Relaxed surfaces of P2GeS6 (R3)

Miller indices refer to the conventional cell with roughly a = 5.8 Å, c = 19.3 Å. A slab's termination, or an adsorbate's site, needn't be the most stable one. Unless it was free, the lattice is the bulk crystal's, which may come from another functional.

A (0001) slab (2 Ge, 4 P and 12 S atoms), relaxed in r2SCAN+rVV10 with the first 8 atoms held:
18
Lattice="5.8812 0 0 -2.9406 5.0933 0 0 0 23.4678" pbc="T T F"
P 0 0 9.646
S 3.913 0.117 10.136
S 1.086 1.646 10.136
S 3.823 3.33 10.136
S -0.887 1.64 13.332
S 1.963 3.505 13.332
S -1.076 5.041 13.332
P 0 3.396 13.836
S 1.959 0.121 6.947
S 4.796 1.636 6.947
S 2.066 3.336 6.947
P 0 0 7.457
Ge 2.941 1.698 8.534
Ge 0 0 14.926
P 0 3.396 16.021
S 0.873 1.635 16.523
S -1.961 3.519 16.523
S 1.088 5.032 16.523

A (0001) slab (3 Ge, 6 P and 18 S atoms), relaxed in r2SCAN+rVV10 with the first 9 atoms held:
27
Lattice="5.8812 0 0 -2.9406 5.0933 0 0 0 29.8494" pbc="T T F"
S -0.887 1.64 13.332
S 1.963 3.505 13.332
S -1.076 5.041 13.332
P 0 3.396 13.836
Ge 0 0 14.921
P 0 3.396 16.028
S 0.882 1.632 16.518
S -1.968 3.513 16.518
S 1.086 5.041 16.518
S 1.959 0.12 6.941
S 4.798 1.636 6.941
S 2.065 3.337 6.941
P 0 0 7.453
Ge 2.941 1.698 8.526
P 0 0 9.642
S 3.913 0.126 10.132
S 1.093 1.641 10.132
S 3.816 3.326 10.132
S -0.976 1.817 19.718
S 1.855 3.34 19.718
S -0.879 5.03 19.718
P 2.941 1.698 20.216
Ge 0 3.396 21.318
P 2.941 1.698 22.403
S 0.98 1.82 22.91
S -1.854 3.334 22.91
S 0.874 5.032 22.91
